Relaxed structures from a DFT study of an O vacancy near the interface of amorphous Al2O3 on amorphous SiO2

They can include metastable forms and reference structures, such as a clean host or a free molecule. Learned potentials proposed many of the starting structures, and made any amorphous part.

A periodic cell (Al52O147Si35, charge +2), relaxed in r2SCAN:
234
Lattice="11 0 0 0 11 0 0 0 24.3453" pbc="T T T"
Al 2.41 2.972 0.045
Al 2.359 8.454 -0.002
Al 5.266 1.062 0.1
Al 6.201 4.949 0.183
O 2.888 6.413 0.179
Si 7.005 7.409 0.284
O 3.767 1.914 0.394
O 0.988 1.96 0.368
O 4.196 8.723 0.374
Si 8.8 5.094 0.51
O 2.385 10.32 0.567
Al 0.86 0.203 0.738
Al 10.47 2.763 0.883
O 9.327 1.561 1.189
O 5.92 6.485 1.156
Al 9.784 7.76 1.205
O 8.004 8.277 1.234
O 7.465 4.31 1.278
Al 3.804 9.976 1.627
O 2.766 3.628 1.72
O 9.411 6.037 1.688
O 1.912 8.076 1.693
O 4.92 0.389 1.838
Al 2.421 6.406 1.907
Al 3.472 2.04 2.247
O 10.948 3.505 2.421
O 0.588 10.859 2.493
Al 8.488 1.24 2.608
O 10.52 8.48 2.568
O 1.179 5.542 2.737
O 7.397 10.852 2.758
Al 5.385 6.744 2.914
O 5.766 8.431 2.92
Al 7.366 9.099 2.863
Al 1.231 9.205 2.894
Al 10.379 5.163 2.95
O 7.079 2.316 3.119
Al 1.593 3.756 3.058
Al 7.311 4.084 3.12
O 3.66 6.394 3.216
O 3.048 9.925 3.202
Al 5.906 0.946 3.335
O 1.927 1.906 3.439
O 4.481 2.114 3.694
O 8.897 4.363 3.705
O 6.298 5.437 3.784
Al 0.397 0.947 3.893
O 9.623 1.331 3.958
O 8.384 8.346 4.049
O 10.269 6.236 4.318
Al 10.216 7.966 4.325
O 2.571 4.066 4.513
O 0.996 8.52 4.516
Al 3.858 10.293 4.723
O 5.54 10.836 4.687
Al 3.019 5.727 4.864
Al 3.253 2.417 5.051
Al 9.209 5.168 5.351
O 0.296 10.924 5.415
O 2.965 0.605 5.544
Al 9.496 2.25 5.475
O 0.087 2.99 5.45
O 3.582 8.801 5.624
Al 6.241 5.876 5.744
O 4.459 5.595 5.78
Al 7.915 8.169 5.79
O 8.005 6.324 5.876
O 8.499 3.592 6.031
Al 1.89 8.31 5.997
O 6.113 7.671 6.117
O 9.857 8.293 6.15
O 8.014 9.996 6.062
Al 6.558 0.001 6.223
O 2.053 6.577 6.189
O 6.639 1.663 6.492
Al 9.737 10.36 6.46
Al 1.613 0.157 6.591
O 3.636 2.941 6.706
O 10.378 5.383 6.697
O 9.495 1.142 6.805
Al 4.761 8.494 6.904
Al 0.114 3.826 7.001
O 6.19 4.551 6.992
Al 7.21 3.127 7.137
O 5.658 9.958 7.246
Al 4.43 4.511 7.307
O 1.725 9.522 7.342
O 1.329 1.438 7.728
O 1.661 4.197 7.667
Al 9.899 6.824 7.654
Al 1.932 5.897 7.982
O 10.209 10.398 8.193
Al 2.608 2.77 8.29
O 10.206 3.064 8.35
O 3.677 5.857 8.331
Al 10.57 1.255 8.377
O 0.509 6.935 8.469
O 8.806 8.073 8.48
O 4.026 8.746 8.516
O 8.767 5.654 8.706
O 7.435 3.255 8.933
O 4.336 3.573 8.978
Al 2.471 9.398 9.028
Al 5.761 9.594 9.005
Al 8.992 9.658 9.24
Al 9.061 4.005 9.326
O 7.384 10.369 9.304
Al 7.783 6.96 9.39
O 6.264 7.894 9.583
O 5.115 0.11 9.707
Al 5.918 3.627 9.842
O 1.983 2.711 9.953
O 2.486 10.875 9.967
Al 3.813 5.322 10.148
O 1.835 5.453 10.066
O 10.892 1.001 10.191
Al 0.735 6.875 10.267
O 1.95 8.203 10.3
O 5.697 5.28 10.372
Al 6.728 0.632 10.516
O 9.561 9.845 10.85
Al 1.634 1.229 10.855
O 8.354 1.215 10.91
O 9.861 4.153 10.864
O 5.965 2.393 11.105
O 7.83 6.743 11.121
O 4.063 6.855 11.123
Al 4.09 10.843 11.122
Si 9.699 0.392 11.221
Al 5.919 6.973 11.218
O 10.352 7.26 11.159
Al 1.563 3.956 11.255
Si 2.997 7.983 11.618
O 3.367 4.167 11.664
O 3.77 9.316 11.842
O 5.86 10.931 11.945
O 3.107 0.95 12.103
Si 9.098 7.078 12.143
O 0.986 2.387 12.2
O 7.648 3.977 12.165
Si 9.227 4.288 12.358
O 0.943 5.031 12.508
Si 6.488 2.977 12.593
O 10.246 0.614 12.723
O 2.047 7.406 12.768
O 6.069 7.8 12.757
O 9.305 5.745 13.025
O 8.633 8.244 13.149
Si 10.827 2.013 13.319
O 5.367 3.91 13.299
Si 3.756 4.046 13.269
O 9.767 3.198 13.386
Si 6.153 0.264 13.508
O 6.909 1.715 13.513
Si 1.665 6.008 13.547
Si 3.292 1.112 13.74
Si 7.13 8.432 13.786
O 3.181 2.706 13.995
O 3.087 5.317 14.022
O 6.974 10.039 14.109
O 4.713 0.505 14.196
O 2.197 0.251 14.54
O 0.68 6.409 14.742
O 0.196 1.773 14.86
O 7.027 7.738 15.241
Si 1.077 0.671 15.639
Si 10.956 6.551 16.166
O 0.247 10.405 16.151
O 9.763 5.469 16.396
O 10.317 8.026 16.394
Si 6.832 7.875 16.83
O 1.769 1.361 16.902
O 5.352 7.354 17.235
Si 10.649 9.366 17.235
O 1.101 6.329 17.277
O 7.048 9.452 17.279
O 7.753 6.754 17.549
O 8.111 1.22 17.608
O 1.671 3.809 17.744
Si 8.788 5.533 17.698
O 8.121 4.036 17.899
O 3.174 8.432 17.964
O 9.401 10.008 18.02
Si 7.917 10.616 18.055
Si 1.804 2.282 18.202
Si 1.829 5.32 18.28
O 3.382 5.789 18.321
Si 4.186 7.208 18.302
O 0.65 8.995 18.442
Si 7.938 2.561 18.569
O 3.227 2.054 18.947
O 9.693 6.026 18.956
Si 2.126 9.045 19.023
O 6.453 2.307 19.218
O 0.672 1.796 19.294
O 2.491 10.562 19.362
O 7.216 10.785 19.531
O 1.096 5.352 19.742
O 8.971 2.524 19.856
O 4.704 7.383 19.862
Si 3.244 0.825 19.997
Si 6.261 0.964 20.124
O 4.754 0.417 20.266
Si 10.619 5.806 20.251
O 2.267 8.138 20.374
Si 0.712 1.422 20.884
Si 3.624 7.59 21.047
O 9.755 4.771 21.136
Si 9.491 3.212 21.233
O 2.304 1.276 21.282
O 10.828 7.002 21.29
O 10.922 0.097 21.369
O 6.567 1.343 21.645
O 10.92 2.581 21.693
O 3.423 6.251 21.93
O 4.154 8.724 22.103
O 9.704 9.048 22.244
O 8.381 3.022 22.414
Si 10.806 7.902 22.605
Si 10.001 10.583 22.613
O 8.645 0.43 22.842
Si 7.604 1.657 22.81
O 1.309 8.344 23.016
O 2.312 4.184 23.218
Si 3.343 5.403 23.285
Si 5.043 9.141 23.345
O 6.391 8.225 23.43
O 5.326 10.674 23.476
O 4.81 4.748 23.642
O 7.712 6.013 23.935
O 10.209 7.241 23.983
O 10.733 10.502 24.046
O 6.698 1.967 24.141
O 9.883 4.124 24.305

A periodic cell (Al52O147Si35, charge +1, net moment 1 μB), relaxed in r2SCAN:
234
Lattice="11 0 0 0 11 0 0 0 24.3453" pbc="T T T"
Al 2.415 2.89 0
Al 2.377 8.5 0.019
O 3.994 2.093 0.113
O 2.918 6.447 0.194
O 0.966 1.935 0.288
Si 6.989 7.258 0.31
O 4.189 8.831 0.433
Si 8.737 5.037 0.529
O 2.336 10.393 0.546
Al 5.841 4.651 0.609
Al 0.775 0.217 0.752
Al 10.472 2.736 0.88
O 9.446 1.429 1.235
O 5.899 6.395 1.244
Al 9.769 7.7 1.217
O 7.456 4.279 1.342
O 7.974 8.187 1.264
Al 3.753 10.178 1.584
O 4.975 0.542 1.717
O 2.726 3.43 1.72
O 9.459 5.97 1.674
O 1.876 8.09 1.681
Al 2.401 6.43 1.91
Al 4.162 2.462 1.95
O 10.952 3.46 2.409
O 0.576 10.855 2.514
Al 8.5 1.189 2.613
O 10.502 8.46 2.573
O 1.212 5.471 2.707
O 7.393 10.807 2.742
Al 7.39 9.044 2.853
Al 1.215 9.202 2.883
Al 10.409 5.116 2.951
Al 5.385 6.724 2.973
O 5.811 8.382 3.04
O 7.099 2.27 3.145
Al 1.598 3.629 3.1
Al 7.305 4.056 3.174
O 3.644 6.426 3.22
O 3.077 9.949 3.173
Al 5.92 0.903 3.334
O 4.462 2.08 3.657
O 8.903 4.341 3.716
Al 0.322 0.88 3.945
O 1.694 1.956 3.871
O 6.278 5.397 3.852
O 9.574 1.307 4.015
O 8.417 8.357 4.076
O 10.305 6.207 4.322
Al 10.218 7.938 4.332
O 2.658 4.092 4.457
O 0.991 8.533 4.512
Al 3.861 10.268 4.715
O 5.545 10.817 4.685
Al 3.017 5.74 4.841
Al 3.151 2.367 4.994
Al 9.238 5.137 5.36
Al 9.421 2.313 5.479
O 10.887 3.242 5.474
O 0.254 10.886 5.469
O 3.007 0.534 5.61
O 3.579 8.767 5.617
O 4.434 5.663 5.809
Al 6.241 5.864 5.77
Al 7.911 8.155 5.795
O 8.005 6.309 5.851
O 8.367 3.612 6.029
Al 1.881 8.313 5.99
O 7.999 9.992 6.088
O 2.012 6.578 6.176
O 6.131 7.657 6.184
O 9.848 8.269 6.185
Al 6.532 10.988 6.234
Al 9.71 10.391 6.47
Al 1.609 0.147 6.599
O 6.584 1.638 6.566
O 3.552 2.952 6.679
O 9.478 1.183 6.801
O 10.321 5.446 6.765
Al 4.745 8.469 6.91
O 6.123 4.556 7.032
Al 0.036 3.895 7.066
Al 7.132 3.127 7.162
O 5.626 9.945 7.25
Al 4.362 4.522 7.286
O 1.705 9.508 7.351
O 1.283 1.45 7.712
O 1.603 4.223 7.699
Al 9.869 6.895 7.66
Al 1.885 5.93 7.942
O 10.165 10.429 8.205
Al 2.558 2.783 8.266
O 3.616 5.871 8.339
Al 10.531 1.282 8.37
O 10.15 3.086 8.389
O 0.489 6.973 8.485
O 8.775 8.1 8.519
O 4.004 8.741 8.528
O 8.712 5.678 8.737
O 7.383 3.265 8.957
O 4.28 3.584 8.97
Al 2.445 9.393 9.023
Al 5.727 9.603 9.004
Al 8.954 9.689 9.249
Al 8.998 4.032 9.35
O 7.345 10.391 9.309
Al 7.749 6.983 9.412
O 6.233 7.915 9.618
O 5.078 0.123 9.704
Al 5.855 3.641 9.837
O 1.942 2.722 9.944
O 2.452 10.874 9.964
Al 3.759 5.342 10.144
O 1.792 5.466 10.111
O 10.857 1.014 10.195
Al 0.706 6.891 10.273
O 1.92 8.221 10.314
O 5.646 5.289 10.385
Al 6.692 0.652 10.508
Al 1.601 1.239 10.838
O 8.317 1.234 10.916
O 9.818 4.17 10.883
O 9.521 9.864 10.863
O 5.926 2.409 11.11
O 7.795 6.75 11.144
O 4.029 6.871 11.131
Al 4.055 10.848 11.11
Si 9.664 0.412 11.225
Al 5.882 6.979 11.232
O 10.328 7.268 11.181
Al 1.53 3.963 11.256
Si 2.965 7.999 11.625
O 3.337 4.169 11.668
O 3.73 9.336 11.866
O 5.834 10.935 11.938
O 3.096 0.983 12.075
O 0.957 2.386 12.198
O 7.615 3.991 12.194
Si 9.069 7.086 12.156
Si 9.195 4.302 12.378
O 0.917 5.007 12.544
Si 6.455 2.984 12.595
O 10.203 0.63 12.732
O 2.016 7.406 12.768
O 6.034 7.796 12.781
O 9.275 5.759 13.048
O 8.603 8.259 13.157
Si 10.8 2.025 13.321
O 5.333 3.907 13.312
Si 3.725 4.05 13.269
O 9.741 3.21 13.402
Si 6.122 0.269 13.5
O 6.88 1.718 13.511
Si 1.648 6.008 13.548
Si 3.264 1.123 13.711
Si 7.102 8.438 13.797
O 3.143 2.712 13.996
O 3.073 5.327 14.027
O 6.933 10.045 14.115
O 4.68 0.517 14.184
O 2.158 0.242 14.471
O 0.672 6.43 14.739
O 0.18 1.782 14.861
O 7.023 7.75 15.256
Si 1.081 0.673 15.605
O 0.258 10.412 16.137
Si 10.982 6.561 16.176
O 9.796 5.476 16.412
O 10.34 8.034 16.407
O 1.835 1.354 16.837
Si 6.859 7.889 16.848
Si 10.677 9.38 17.234
O 1.152 6.331 17.257
O 5.393 7.36 17.277
O 7.076 9.47 17.283
O 8.124 1.234 17.564
O 7.795 6.777 17.556
O 1.733 3.801 17.68
Si 8.836 5.565 17.723
O 8.175 4.065 17.925
O 3.195 8.406 17.955
O 9.435 10.031 18.013
Si 7.953 10.637 18.044
Si 1.878 2.275 18.139
Si 1.878 5.304 18.246
O 3.43 5.769 18.301
Si 4.213 7.198 18.327
O 0.686 9.021 18.431
Si 7.996 2.567 18.548
O 3.31 2.05 18.868
O 9.761 6.105 18.949
Si 2.164 9.052 19.009
O 0.759 1.775 19.231
O 6.52 2.331 19.222
O 2.563 10.569 19.305
O 7.291 10.815 19.532
O 1.138 5.311 19.698
O 9.07 2.466 19.787
Si 3.322 0.831 19.933
O 4.693 7.373 19.892
Si 6.321 0.983 20.12
O 4.824 0.411 20.207
Si 10.682 5.797 20.24
O 2.278 8.167 20.368
Si 0.806 1.419 20.829
O 9.77 4.74 21.036
Si 3.603 7.575 21.078
O 2.4 1.297 21.219
Si 9.578 3.179 21.16
O 0.037 0.092 21.322
O 10.954 6.902 21.352
O 0.028 2.597 21.611
O 6.578 1.361 21.651
O 3.341 6.222 21.91
O 9.828 9.006 22.122
O 4.149 8.672 22.155
O 8.488 2.959 22.329
Si 10.09 10.535 22.531
Si 10.91 7.887 22.61
O 8.715 0.364 22.686
Si 7.716 1.616 22.749
O 1.41 8.371 22.974
O 2.301 4.204 23.286
Si 3.346 5.416 23.3
Si 5.061 9.093 23.384
O 5.405 10.621 23.39
O 6.346 8.123 23.499
O 4.846 4.848 23.605
O 7.82 6.034 23.961
O 10.331 7.312 24.013
O 10.748 10.459 23.993
O 6.894 1.873 24.131
Al 5.392 1.061 24.261
O 9.796 4.039 24.308

A periodic cell (Al52O147Si35, charge -1, net moment 1 μB), relaxed in r2SCAN:
234
Lattice="11 0 0 0 11 0 0 0 24.3453" pbc="T T T"
Al 2.368 8.414 0.037
Al 5.351 0.984 0.117
Al 2.502 2.897 0.13
O 2.851 6.364 0.169
Si 7.049 7.349 0.278
O 1.031 1.957 0.351
O 4.065 2.135 0.44
O 4.169 8.719 0.357
Si 8.781 5.103 0.481
O 2.352 10.301 0.574
Al 0.845 0.217 0.745
Al 5.781 4.706 0.737
Al 10.501 2.787 0.854
O 9.456 1.487 1.189
O 5.982 6.498 1.22
Al 9.794 7.723 1.237
O 7.512 4.346 1.255
O 8.031 8.263 1.257
Al 3.797 10.035 1.603
O 5.125 0.185 1.724
O 2.673 3.718 1.733
O 9.493 6 1.671
O 1.867 8.006 1.691
Al 2.386 6.323 1.912
Al 4.314 3.11 2.083
O 10.934 3.532 2.385
O 0.589 10.849 2.493
Al 8.512 1.24 2.578
O 10.505 8.493 2.587
Al 7.395 9.091 2.841
O 7.474 10.837 2.781
O 1.184 5.532 2.896
Al 5.413 6.779 2.945
Al 1.236 9.18 2.874
Al 10.363 5.147 2.993
O 5.792 8.456 2.995
O 7.087 2.287 3.076
Al 1.551 3.669 3.146
Al 7.246 4.091 3.091
Al 5.892 0.895 3.242
O 3.675 6.423 3.178
O 3.045 9.88 3.177
O 4.453 2.104 3.564
O 8.844 4.349 3.726
Al 0.328 0.872 3.915
O 1.666 1.991 3.857
O 6.316 5.492 3.872
O 9.603 1.366 3.972
O 8.389 8.377 4.08
O 10.199 6.256 4.339
Al 10.193 7.986 4.338
O 2.732 4.082 4.427
O 0.964 8.552 4.518
Al 3.854 10.275 4.685
O 5.526 10.867 4.664
Al 3.018 5.757 4.783
Al 3.173 2.361 4.953
Al 9.425 2.364 5.432
O 10.886 3.31 5.449
Al 9.175 5.174 5.373
O 0.25 10.909 5.456
O 3.001 0.557 5.574
O 3.556 8.797 5.619
O 4.407 5.681 5.808
Al 6.216 5.905 5.758
Al 7.877 8.194 5.792
O 7.983 6.352 5.939
Al 1.866 8.331 5.98
O 8.375 3.636 6.069
O 1.984 6.58 6.11
O 6.094 7.707 6.123
O 7.973 10.03 6.094
Al 6.497 0.023 6.213
O 9.825 8.319 6.196
Al 9.692 10.421 6.447
Al 1.61 0.173 6.581
O 6.553 1.657 6.62
O 3.527 2.967 6.675
O 9.489 1.225 6.758
O 10.305 5.479 6.759
Al 4.722 8.488 6.904
O 6.103 4.583 7.035
Al 0.005 3.926 7.058
Al 7.114 3.153 7.169
O 5.602 9.972 7.247
Al 4.341 4.539 7.269
O 1.682 9.534 7.351
Al 9.839 6.924 7.644
O 1.268 1.465 7.713
O 1.57 4.248 7.712
Al 1.864 5.968 7.835
O 10.119 10.47 8.196
Al 10.507 1.305 8.343
Al 2.532 2.802 8.257
O 3.565 5.882 8.341
O 10.137 3.106 8.395
O 0.48 6.972 8.476
O 8.769 8.115 8.547
O 3.995 8.765 8.549
O 8.72 5.693 8.76
O 7.365 3.29 8.975
O 4.249 3.612 8.983
Al 2.416 9.39 9.014
Al 5.697 9.619 8.998
Al 8.924 9.713 9.239
O 7.315 10.406 9.322
Al 8.985 4.047 9.354
Al 7.724 6.991 9.403
O 5.047 0.136 9.72
O 6.216 7.936 9.654
Al 5.829 3.651 9.84
O 1.926 2.728 9.953
O 2.417 10.854 9.995
Al 3.719 5.348 10.137
O 10.825 1.032 10.194
O 1.772 5.46 10.201
Al 0.692 6.882 10.25
O 1.896 8.221 10.334
O 5.614 5.29 10.417
Al 6.661 0.657 10.512
Al 1.574 1.238 10.823
O 8.282 1.237 10.948
O 9.777 4.153 10.91
O 9.501 9.872 10.856
O 5.908 2.419 11.128
O 7.786 6.745 11.147
O 4.005 6.877 11.144
Al 4.016 10.825 11.111
Si 9.639 0.419 11.219
Al 5.861 6.979 11.235
O 10.339 7.254 11.207
Al 1.523 3.957 11.284
Si 2.933 7.992 11.643
O 3.325 4.146 11.708
O 3.681 9.335 11.924
O 5.814 10.918 11.947
O 3.099 0.995 12.075
O 0.941 2.362 12.21
Si 9.061 7.077 12.15
O 7.587 3.994 12.269
Si 9.171 4.295 12.405
Si 6.431 2.968 12.618
O 0.905 4.945 12.622
O 10.172 0.624 12.735
O 2.006 7.377 12.8
O 6.021 7.764 12.809
O 9.263 5.758 13.064
O 8.595 8.254 13.157
Si 10.78 2.012 13.323
Si 3.703 4.022 13.301
O 9.729 3.203 13.429
O 5.309 3.867 13.367
Si 6.097 0.246 13.505
O 6.856 1.694 13.529
Si 1.643 5.98 13.577
Si 3.247 1.103 13.706
Si 7.097 8.417 13.804
O 3.112 2.684 14.032
O 3.069 5.305 14.071
O 6.903 10.02 14.136
O 4.657 0.494 14.201
O 2.131 0.202 14.441
O 0.678 6.407 14.783
O 0.159 1.751 14.866
O 7.056 7.726 15.27
Si 1.069 0.636 15.584
O 0.242 10.384 16.137
Si 10.971 6.529 16.206
O 10.327 8.002 16.427
O 9.786 5.446 16.451
O 1.857 1.308 16.802
Si 6.856 7.842 16.858
O 5.387 7.277 17.24
Si 10.673 9.353 17.241
O 1.119 6.295 17.311
O 7.061 9.421 17.315
O 8.131 1.193 17.584
O 7.791 6.741 17.591
O 1.699 3.747 17.655
Si 8.835 5.529 17.77
O 3.179 8.304 17.895
O 8.182 4.024 17.958
O 9.426 9.989 18.024
Si 1.87 2.22 18.11
Si 7.944 10.596 18.065
Si 1.848 5.234 18.261
O 3.408 5.679 18.279
Si 4.201 7.105 18.289
O 0.696 9.001 18.426
Si 7.998 2.523 18.578
O 3.295 2.014 18.857
O 9.749 6.061 19.005
Si 2.191 8.99 18.967
O 0.74 1.701 19.175
O 6.511 2.293 19.217
O 2.639 10.504 19.199
O 7.286 10.78 19.548
O 1.107 5.203 19.712
O 9.052 2.412 19.828
O 4.696 7.28 19.839
Si 3.324 0.771 19.9
Si 6.325 0.958 20.144
O 4.828 0.392 20.204
Si 10.669 5.712 20.296
O 2.312 8.12 20.328
Si 0.783 1.364 20.78
O 9.713 4.672 21.072
Si 3.637 7.523 21.056
O 10.923 0.084 21.229
O 2.365 1.173 21.166
Si 9.581 3.1 21.215
O 10.996 6.792 21.414
O 0.085 2.588 21.56
O 6.606 1.358 21.651
O 3.336 6.187 21.891
O 4.269 8.629 22.047
O 9.911 8.94 22.105
O 8.582 2.776 22.429
Si 10.084 10.485 22.503
Si 0 7.851 22.625
O 8.633 0.167 22.684
Si 7.705 1.475 22.815
O 1.506 8.359 22.91
O 2.485 4.07 23.24
Si 3.419 5.372 23.289
Si 5.041 9.13 23.348
O 5.163 10.698 23.346
O 6.421 8.293 23.509
O 4.96 4.972 23.592
O 7.955 6.187 23.92
O 10.829 10.537 23.911
O 10.477 7.359 24.07
O 6.896 1.693 24.187
O 9.867 4.116 24.262

A periodic cell (Al52O147Si35, charge +1, net moment 1 μB), relaxed in r2SCAN:
234
Lattice="11 0 0 0 11 0 0 0 24.3453" pbc="T T T"
O 0.621 2.257 0.066
Al 5.61 1.254 0.221
Al 2.311 2.663 0.183
O 2.848 6.327 0.243
O 3.58 9.292 0.264
Si 6.732 7.452 0.409
Si 8.49 5.229 0.511
Al 5.626 4.607 0.67
O 2.506 0.932 0.797
O 4.965 2.867 0.803
Al 10.233 2.946 0.806
Al 0.528 0.644 0.898
Al 9.619 7.771 1.21
O 5.718 6.498 1.313
O 7.849 8.297 1.325
O 9.658 1.375 1.353
O 7.281 4.424 1.358
Al 3.518 10.679 1.483
O 1.741 8.037 1.632
O 5.114 0.406 1.735
O 9.318 6.047 1.678
O 2.559 3.498 1.755
Al 2.315 6.401 2.003
O 10.79 3.601 2.342
Al 4.15 3.227 2.405
O 0.538 10.885 2.54
Al 8.511 1.223 2.647
O 10.399 8.516 2.554
Al 1.127 9.207 2.821
O 7.429 10.859 2.818
O 1.11 5.516 2.858
Al 7.304 9.109 2.92
Al 10.263 5.214 2.966
Al 5.306 6.776 3.044
O 2.96 10.016 3.026
O 7.081 2.326 3.08
Al 1.414 3.662 3.145
Al 7.206 4.135 3.179
O 5.747 8.421 3.167
Al 5.874 0.947 3.292
O 3.554 6.494 3.284
O 4.438 2.116 3.721
O 8.795 4.41 3.749
O 1.556 2.023 3.931
O 6.221 5.47 3.938
Al 0.267 0.855 3.995
O 9.55 1.365 4.056
O 8.349 8.407 4.119
O 2.746 4.083 4.325
O 10.176 6.288 4.341
Al 10.135 8.014 4.334
O 0.93 8.555 4.466
Al 3.792 10.265 4.578
O 5.472 10.856 4.65
Al 2.957 5.744 4.862
Al 3.087 2.342 5.006
Al 9.159 5.197 5.395
O 2.931 0.517 5.541
Al 9.384 2.373 5.505
O 10.828 3.351 5.461
O 3.504 8.8 5.547
O 0.194 10.873 5.495
O 4.36 5.68 5.845
Al 6.174 5.912 5.819
Al 7.838 8.204 5.828
O 7.945 6.367 5.944
Al 1.813 8.332 5.948
O 8.334 3.662 6.079
O 7.925 10.037 6.12
Al 6.448 0.033 6.2
O 1.945 6.595 6.167
O 6.052 7.705 6.198
O 9.804 8.341 6.202
O 6.54 1.682 6.536
Al 9.646 10.41 6.493
Al 1.571 0.145 6.595
O 3.462 2.97 6.663
O 9.456 1.221 6.806
O 10.28 5.508 6.771
Al 4.661 8.544 6.864
Al 10.969 3.952 7.078
O 6.061 4.581 7.056
Al 7.079 3.157 7.175
O 5.54 10.009 7.234
Al 4.299 4.527 7.3
O 1.658 9.508 7.334
O 1.244 1.454 7.705
O 1.545 4.249 7.697
Al 9.82 6.945 7.663
Al 1.823 5.958 7.943
O 10.108 10.459 8.223
Al 2.493 2.798 8.266
Al 10.491 1.306 8.377
O 10.109 3.114 8.397
O 3.543 5.863 8.361
O 0.44 7.011 8.491
O 8.727 8.126 8.53
O 3.943 8.753 8.499
O 8.678 5.694 8.752
O 7.332 3.282 8.968
O 4.224 3.556 8.95
Al 2.387 9.403 9.011
Al 5.674 9.613 8.979
Al 8.905 9.711 9.267
O 7.291 10.393 9.309
Al 8.95 4.048 9.366
Al 7.703 6.996 9.404
O 6.178 7.915 9.585
O 5.028 0.127 9.693
Al 5.789 3.64 9.833
O 1.87 2.747 9.939
O 2.398 10.889 9.947
O 1.712 5.484 10.132
O 10.808 1.034 10.204
Al 3.679 5.354 10.157
Al 0.642 6.919 10.278
O 1.857 8.248 10.311
O 5.564 5.285 10.382
Al 6.641 0.653 10.504
Al 1.555 1.257 10.831
O 8.266 1.242 10.912
O 9.787 4.172 10.897
O 9.475 9.882 10.879
O 5.876 2.404 11.102
O 7.726 6.742 11.134
O 3.959 6.897 11.104
Al 4.004 10.858 11.094
Si 9.616 0.431 11.236
Al 5.81 6.982 11.186
O 10.256 7.28 11.181
Al 1.453 3.978 11.264
Si 2.903 8.021 11.618
O 3.276 4.18 11.658
O 3.651 9.364 11.872
O 5.784 10.93 11.93
O 3.068 1.025 12.038
O 0.909 2.393 12.204
O 7.576 3.978 12.186
Si 8.995 7.087 12.151
Si 9.151 4.305 12.388
Si 6.414 2.972 12.586
O 0.871 5.004 12.58
O 10.146 0.653 12.746
O 5.937 7.831 12.707
O 1.957 7.412 12.751
O 9.215 5.766 13.049
O 8.51 8.256 13.146
Si 10.759 2.04 13.336
O 5.291 3.898 13.296
Si 3.684 4.059 13.254
O 9.698 3.224 13.422
Si 6.064 0.26 13.493
O 6.837 1.704 13.502
Si 1.623 6.019 13.553
Si 3.217 1.144 13.676
Si 6.995 8.419 13.756
O 3.091 2.728 13.984
O 3.06 5.349 14.01
O 6.841 10.018 14.122
O 4.623 0.534 14.169
O 2.094 0.245 14.389
O 0.689 6.456 14.768
O 0.159 1.809 14.875
O 6.85 7.628 15.157
Si 1.073 0.679 15.573
O 0.235 10.425 16.097
Si 0.019 6.524 16.216
O 9.838 5.418 16.379
O 10.427 8.003 16.512
O 1.914 1.331 16.769
Si 6.821 7.787 16.755
O 7.138 9.371 17.059
Si 10.724 9.41 17.245
O 1.184 6.241 17.284
O 7.783 6.667 17.406
O 5.397 7.316 17.353
O 8.061 1.159 17.492
Si 8.809 5.459 17.64
O 1.82 3.733 17.798
O 8.124 3.966 17.834
Si 7.922 10.536 17.893
O 3.196 8.37 17.983
O 9.43 10.005 17.981
Si 2.03 2.179 18.118
Si 1.893 5.255 18.323
O 3.437 5.738 18.403
Si 4.211 7.172 18.398
O 0.781 9.256 18.445
Si 8.078 2.472 18.506
O 3.497 1.932 18.776
O 9.681 5.994 18.903
Si 2.237 9.09 19.059
O 0.951 1.599 19.202
O 7.14 10.569 19.309
O 6.791 2.194 19.486
O 9.338 2.442 19.549
O 2.872 10.494 19.486
O 1.086 5.327 19.741
Si 3.523 0.868 20.001
O 4.662 7.37 19.971
Si 6.546 0.757 20.221
Si 10.588 5.76 20.212
O 2.221 8.122 20.368
O 4.987 0.588 20.521
Si 1.001 1.412 20.82
Si 9.644 3.084 21.015
O 9.762 4.662 21.033
Si 3.547 7.596 21.132
O 2.586 1.462 21.21
O 10.667 6.951 21.271
O 0.432 0.02 21.401
O 0.097 2.553 21.498
O 7.208 0.548 21.669
O 8.451 2.769 22.05
O 3.237 6.248 21.985
O 4.097 8.778 22.127
O 9.933 9.151 22.273
Si 10.807 7.827 22.597
Si 10.566 10.56 22.691
Si 8.039 1.381 22.752
O 1.367 8.12 22.897
O 9.398 0.596 23.059
Si 3.425 5.323 23.296
O 2.669 3.917 23.379
Si 4.741 9.484 23.404
O 5.002 0.048 23.452
O 5 5.126 23.525
O 5.996 8.538 23.856
O 7.638 6.317 23.994
O 10.226 7.311 24.023
O 7.212 1.633 24.109
O 0.383 10.384 24.085
O 9.412 4.134 24.221
Al 2.278 8.082 24.305
